Computed properties of CdHg4Se3STe (C2221)

This crystal was built from CdHg4Se4Te (I-4m2; itself a constructed crystal) by replacing 25% of the Se by S in an ordered pattern.

How was it computed?
The geometry is from r2SCAN (our DFT code, 500 eV cutoff) under symmetry constraints. Values from PBEsol (our DFT code) and the machine-learned potential PET-OMat-S follow a separate relaxation.

Computing times, on virtual CPUs of a shared AMD EPYC server
Method | k-points | One run
r2SCAN (our DFT code) | 3×3×3 | 2.7 min on 2 CPUs
r2SCAN (VASP) | 3×3×3 | not given
PBEsol (our DFT code) | 3×3×3 | 99 s on 2 CPUs
r2SCAN+D3(BJ)-ATM (our DFT code) | 3×3×3 | 84 s on 2 CPUs
HSE06 (VASP) | 2×2×2 | not given
PET-OMat-S | n/a | under 1 s on 1 CPU
One run is the wall time to compute the 20-atom cell from scratch, at fixed geometry with those k-points, plus any analysis of its bands, orbitals and charges, which differs between methods.

The formation energy's elemental references include the S8 molecule.

Where are the atoms?
The crystal is orthorhombic (C2221). Its primitive cell in extended XYZ format, in Å:
20
Lattice="-4.3993 4.3993 0 -4.3993 -4.3993 0 2.1997 2.1997 15.3926" pbc="T T T"
Se -6.599 0 1.497
Se -2.2 0 1.494
Se -2.2 4.399 13.898
Se -2.2 0 13.895
Se -4.399 -2.2 4.566
Se -4.399 2.2 10.827
S -4.399 2.2 4.412
S 0 2.2 10.981
Cd -4.398 -4.398 0
Cd -4.4 -0.001 0
Te -2.2 4.399 7.697
Te -2.2 0 7.695
Hg -4.398 4.243 5.95
Hg -4.401 0.156 5.95
Hg -2.044 2.198 9.442
Hg -2.356 -2.198 9.442
Hg -4.398 4.375 12.366
Hg -4.401 0.024 12.366
Hg -2.176 2.198 3.026
Hg -2.224 -2.198 3.026

What does the calculation predict?
Property | Method and value
Formation energy (eV/atom) | r2SCAN gives −0.326, PBEsol gives −0.254, PET-OMat-S gives −0.249
Volume per atom (Å³) | r2SCAN gives 29.79, PBEsol gives 29.03, PET-OMat-S gives 30.99
Bulk modulus (GPa) | PET-OMat-S gives 41

It has no band gap in r2SCAN.

What is known of its stability?
At 0 K, PET-OMat-S finds no imaginary vibration at the zone centre. Its r2SCAN energy of mixing from CdHg4Se4Te and CdHg4S4Te in the I-4m2 structure is +6 meV/atom.